Relaxed surfaces of Bi2V4O13 (Cmc21)

Miller indices refer to the conventional cell with roughly a = 33.6 Å, b = 5.2 Å, c = 5.2 Å. A slab's termination, or an adsorbate's site, needn't be the most stable one. Unless it was free, the lattice is the bulk crystal's, which may come from another functional.

A (100) slab (4 Bi, 26 O and 8 V atoms), relaxed in r2SCAN+rVV10:
38
Lattice="5.1759 0 0 0 5.2047 0 0 0 30.4969" pbc="T T F"
O 3.815 1.527 7.266
O 1.361 4.13 7.266
V 3.857 1.498 8.817
V 1.319 4.1 8.817
O 5.102 0.022 9.329
O 0.074 2.625 9.329
O 2.578 0.139 9.391
O 2.598 2.742 9.391
Bi 1.221 1.673 11.108
Bi 3.955 4.275 11.108
O 4.219 1.228 11.576
O 0.957 3.83 11.576
O 2.35 2.332 13.117
O 2.826 4.935 13.117
V 3.826 1.559 13.542
V 1.35 4.161 13.542
O 0.296 0.227 13.615
O 4.88 2.829 13.615
O 3.547 1.177 15.248
O 1.629 3.779 15.248
O 0.296 0.227 16.882
O 4.88 2.829 16.882
V 3.826 1.559 16.954
V 1.35 4.161 16.954
O 2.35 2.332 17.38
O 2.826 4.935 17.38
O 4.219 1.228 18.92
O 0.957 3.83 18.92
Bi 1.221 1.673 19.388
Bi 3.955 4.275 19.388
O 2.578 0.139 21.105
O 2.598 2.742 21.105
O 5.102 0.022 21.168
O 0.074 2.625 21.168
V 3.857 1.498 21.68
V 1.319 4.1 21.68
O 3.815 1.527 23.231
O 1.361 4.13 23.231

A (100) slab (8 Bi, 52 O and 16 V atoms), relaxed in r2SCAN+rVV10 with the first 40 atoms held:
76
Lattice="5.1759 0 0 0 5.2047 0 0 0 47.3011" pbc="T T F"
O 3.551 1.183 15.248
O 1.625 3.786 15.248
O 0.294 0.231 16.888
O 4.882 2.833 16.888
V 3.827 1.561 16.956
V 1.349 4.164 16.956
O 2.35 2.337 17.376
O 2.826 4.939 17.376
O 4.209 1.231 18.924
O 0.967 3.834 18.924
Bi 1.225 1.665 19.383
Bi 3.951 4.268 19.383
O 2.578 0.137 21.085
O 2.598 2.739 21.085
O 5.103 0.022 21.166
O 0.073 2.624 21.166
V 3.858 1.495 21.663
V 1.318 4.098 21.663
O 3.797 1.522 23.217
O 1.379 4.125 23.217
O 1.209 1.522 24.084
O 3.967 4.125 24.084
V 1.27 1.495 25.638
V 3.906 4.098 25.638
O 2.515 0.022 26.135
O 2.661 2.624 26.135
O 5.166 0.137 26.216
O 0.01 2.739 26.216
Bi 3.813 1.665 27.918
Bi 1.363 4.268 27.918
O 1.621 1.231 28.377
O 3.555 3.834 28.377
O 4.938 2.337 29.925
O 0.238 4.939 29.925
V 1.239 1.561 30.345
V 3.937 4.164 30.345
O 2.882 0.231 30.413
O 2.294 2.833 30.413
O 0.963 1.183 32.053
O 4.212 3.786 32.053
O 3.814 1.529 7.269
O 1.362 4.131 7.269
V 3.857 1.499 8.82
V 1.319 4.101 8.82
O 5.101 0.023 9.331
O 0.075 2.625 9.331
O 2.578 0.141 9.396
O 2.598 2.743 9.396
Bi 1.222 1.674 11.109
Bi 3.954 4.277 11.109
O 4.218 1.23 11.575
O 0.958 3.832 11.575
O 2.349 2.336 13.117
O 2.826 4.938 13.117
V 3.826 1.563 13.541
V 1.349 4.165 13.541
O 0.296 0.231 13.612
O 4.88 2.833 13.612
O 2.884 0.231 33.689
O 2.292 2.833 33.689
V 1.239 1.563 33.76
V 3.937 4.165 33.76
O 4.937 2.336 34.184
O 0.238 4.938 34.184
O 1.63 1.23 35.726
O 3.546 3.832 35.726
Bi 3.809 1.674 36.192
Bi 1.366 4.277 36.192
O 5.165 0.141 37.905
O 0.01 2.743 37.905
O 2.513 0.023 37.97
O 2.663 2.625 37.97
V 1.269 1.499 38.481
V 3.907 4.101 38.481
O 1.226 1.529 40.032
O 3.95 4.131 40.032
